Relaxed crystal structures

Mg3TaO2N2 (R-3m), relaxed in r2SCAN:
{"group": "R-3m", "cell": {"a": 3.013, "c": 30.037}, "sites": [["Ta", "3a", 0, 0, 0], ["Mg", "3b", 0, 0, 0.5], ["Mg", "6c", 0, 0, 0.247], ["N", "6c", 0, 0, 0.3757], ["O", "6c", 0, 0, 0.1266]]}

Mg3MoO2N2 (P63/mmc), relaxed in r2SCAN:
{"group": "P6_3/mmc", "cell": {"a": 2.93, "c": 20.215}, "sites": [["Mo", "2c", "1/3", "2/3", 0.25], ["Mg", "2a", 0, 0, 0], ["Mg", "4f", "2/3", "1/3", 0.1203], ["N", "4e", 0, 0, 0.1864], ["O", "4f", "1/3", "2/3", 0.0601]]}

Mg4Ti2O3N3 (P-3m1), relaxed in PBEsol:
{"group": "P-3m1", "cell": {"a": 2.98, "c": 14.735}, "sites": [["N", "1a", 0, 0, 0], ["Ti", "2d", "1/3", "2/3", 0.0833], ["N", "2d", "2/3", "1/3", 0.1609], ["Mg", "2c", 0, 0, 0.252], ["O", "2d", "1/3", "2/3", 0.335], ["Mg", "2d", "2/3", "1/3", 0.4174], ["O", "1b", 0, 0, 0.5]]}

Mg7TiNbO6N3 (P3m1), relaxed in r2SCAN:
{"group": "P3m1", "cell": {"a": 2.999, "c": 22.098}, "sites": [["N", "1a", 0, 0, 0], ["Nb", "1b", "1/3", "2/3", 0.06], ["N", "1c", "2/3", "1/3", 0.1185], ["Mg", "1a", 0, 0, 0.1783], ["O", "1b", "1/3", "2/3", 0.2331], ["Mg", "1c", "2/3", "1/3", 0.2877], ["O", "1a", 0, 0, 0.3422], ["Mg", "1b", "1/3", "2/3", 0.3969], ["O", "1c", "2/3", "1/3", 0.4514], ["Mg", "1a", 0, 0, 0.5061], ["O", "1b", "1/3", "2/3", 0.5606], ["Mg", "1c", "2/3", "1/3", 0.6153], ["O", "1a", 0, 0, 0.6698], ["Mg", "1b", "1/3", "2/3", 0.7245], ["O", "1c", "2/3", "1/3", 0.779], ["Mg", "1a", 0, 0, 0.8339], ["N", "1b", "1/3", "2/3", 0.8945], ["Ti", "1c", "2/3", "1/3", 0.9465]]}

Mg8Ti4C2O9N (P-3m1), relaxed in r2SCAN:
{"group": "P-3m1", "cell": {"a": 2.989, "c": 29.42}, "sites": [["N", "1a", 0, 0, 0], ["Ti", "2d", "1/3", "2/3", 0.043], ["C", "2d", "2/3", "1/3", 0.0854], ["Ti", "2c", 0, 0, 0.1241], ["O", "2d", "1/3", "2/3", 0.1724], ["Mg", "2d", "2/3", "1/3", 0.2125], ["O", "2c", 0, 0, 0.2536], ["Mg", "2d", "1/3", "2/3", 0.2947], ["O", "2d", "2/3", "1/3", 0.3358], ["Mg", "2c", 0, 0, 0.3768], ["O", "2d", "1/3", "2/3", 0.4179], ["Mg", "2d", "2/3", "1/3", 0.4589], ["O", "1b", 0, 0, 0.5]]}

Mg8Ti3NbCO7N4 (P3m1), relaxed in r2SCAN:
{"group": "P3m1", "cell": {"a": 3.004, "c": 29.451}, "sites": [["C", "1a", 0, 0, -0.0002], ["Nb", "1b", "1/3", "2/3", 0.0445], ["N", "1c", "2/3", "1/3", 0.0913], ["Ti", "1a", 0, 0, 0.1321], ["N", "1b", "1/3", "2/3", 0.1708], ["Mg", "1c", "2/3", "1/3", 0.2163], ["O", "1a", 0, 0, 0.2575], ["Mg", "1b", "1/3", "2/3", 0.2984], ["O", "1c", "2/3", "1/3", 0.3393], ["Mg", "1a", 0, 0, 0.3803], ["O", "1b", "1/3", "2/3", 0.4212], ["Mg", "1c", "2/3", "1/3", 0.4622], ["O", "1a", 0, 0, 0.5031], ["Mg", "1b", "1/3", "2/3", 0.5441], ["O", "1c", "2/3", "1/3", 0.585], ["Mg", "1a", 0, 0, 0.626], ["O", "1b", "1/3", "2/3", 0.6669], ["Mg", "1c", "2/3", "1/3", 0.7079], ["O", "1a", 0, 0, 0.7488], ["Mg", "1b", "1/3", "2/3", 0.79], ["N", "1c", "2/3", "1/3", 0.8354], ["Ti", "1a", 0, 0, 0.8741], ["N", "1b", "1/3", "2/3", 0.9155], ["Ti", "1c", "2/3", "1/3", 0.9589]]}

Mg8Ti3TaCO7N4 (P3m1), relaxed in r2SCAN:
{"group": "P3m1", "cell": {"a": 3.004, "c": 29.435}, "sites": [["C", "1a", 0, 0, 0.0003], ["Ta", "1b", "1/3", "2/3", 0.0441], ["N", "1c", "2/3", "1/3", 0.0899], ["Ti", "1a", 0, 0, 0.1319], ["N", "1b", "1/3", "2/3", 0.1705], ["Mg", "1c", "2/3", "1/3", 0.2161], ["O", "1a", 0, 0, 0.2572], ["Mg", "1b", "1/3", "2/3", 0.2982], ["O", "1c", "2/3", "1/3", 0.3391], ["Mg", "1a", 0, 0, 0.3801], ["O", "1b", "1/3", "2/3", 0.4211], ["Mg", "1c", "2/3", "1/3", 0.4621], ["O", "1a", 0, 0, 0.503], ["Mg", "1b", "1/3", "2/3", 0.544], ["O", "1c", "2/3", "1/3", 0.5849], ["Mg", "1a", 0, 0, 0.626], ["O", "1b", "1/3", "2/3", 0.6669], ["Mg", "1c", "2/3", "1/3", 0.7079], ["O", "1a", 0, 0, 0.7488], ["Mg", "1b", "1/3", "2/3", 0.79], ["N", "1c", "2/3", "1/3", 0.8355], ["Ti", "1a", 0, 0, 0.8743], ["N", "1b", "1/3", "2/3", 0.9156], ["Ti", "1c", "2/3", "1/3", 0.9587]]}

Mg10Ti4TaCO9N5 (P3m1), relaxed in r2SCAN:
{"group": "P3m1", "cell": {"a": 2.997, "c": 36.751}, "sites": [["C", "1a", 0, 0, -0.0003], ["Ta", "1b", "1/3", "2/3", 0.0348], ["N", "1c", "2/3", "1/3", 0.0719], ["Ti", "1a", 0, 0, 0.1056], ["N", "1b", "1/3", "2/3", 0.1387], ["Ti", "1c", "2/3", "1/3", 0.1721], ["N", "1a", 0, 0, 0.2033], ["Mg", "1b", "1/3", "2/3", 0.2396], ["O", "1c", "2/3", "1/3", 0.2727], ["Mg", "1a", 0, 0, 0.3055], ["O", "1b", "1/3", "2/3", 0.3384], ["Mg", "1c", "2/3", "1/3", 0.3711], ["O", "1a", 0, 0, 0.404], ["Mg", "1b", "1/3", "2/3", 0.4368], ["O", "1c", "2/3", "1/3", 0.4697], ["Mg", "1a", 0, 0, 0.5025], ["O", "1b", "1/3", "2/3", 0.5354], ["Mg", "1c", "2/3", "1/3", 0.5682], ["O", "1a", 0, 0, 0.6011], ["Mg", "1b", "1/3", "2/3", 0.6339], ["O", "1c", "2/3", "1/3", 0.6668], ["Mg", "1a", 0, 0, 0.6995], ["O", "1b", "1/3", "2/3", 0.7324], ["Mg", "1c", "2/3", "1/3", 0.7652], ["O", "1a", 0, 0, 0.7981], ["Mg", "1b", "1/3", "2/3", 0.831], ["N", "1c", "2/3", "1/3", 0.8676], ["Ti", "1a", 0, 0, 0.8986], ["N", "1b", "1/3", "2/3", 0.9316], ["Ti", "1c", "2/3", "1/3", 0.9669]]}

Mg8Ti3TaCO7N4 (P63mc), relaxed in r2SCAN:
{"group": "P6_3mc", "cell": {"a": 2.991, "c": 59.144}, "sites": [["Ta", "2a", 0, 0, -0.0006], ["N", "2b", "1/3", "2/3", 0.0222], ["Ti", "2b", "2/3", "1/3", 0.0431], ["C", "2a", 0, 0, 0.0639], ["Ti", "2b", "1/3", "2/3", 0.0851], ["N", "2b", "2/3", "1/3", 0.1063], ["Ti", "2a", 0, 0, 0.127], ["N", "2b", "1/3", "2/3", 0.1463], ["Mg", "2b", "2/3", "1/3", 0.169], ["O", "2a", 0, 0, 0.1894], ["Mg", "2b", "1/3", "2/3", 0.21], ["O", "2b", "2/3", "1/3", 0.2303], ["Mg", "2a", 0, 0, 0.2508], ["O", "2b", "1/3", "2/3", 0.2711], ["Mg", "2b", "2/3", "1/3", 0.2917], ["O", "2a", 0, 0, 0.312], ["Mg", "2b", "1/3", "2/3", 0.3325], ["O", "2b", "2/3", "1/3", 0.3528], ["Mg", "2a", 0, 0, 0.3734], ["O", "2b", "1/3", "2/3", 0.3937], ["Mg", "2b", "2/3", "1/3", 0.4142], ["O", "2a", 0, 0, 0.4345], ["Mg", "2b", "1/3", "2/3", 0.4551], ["N", "2b", "2/3", "1/3", 0.4775]]}
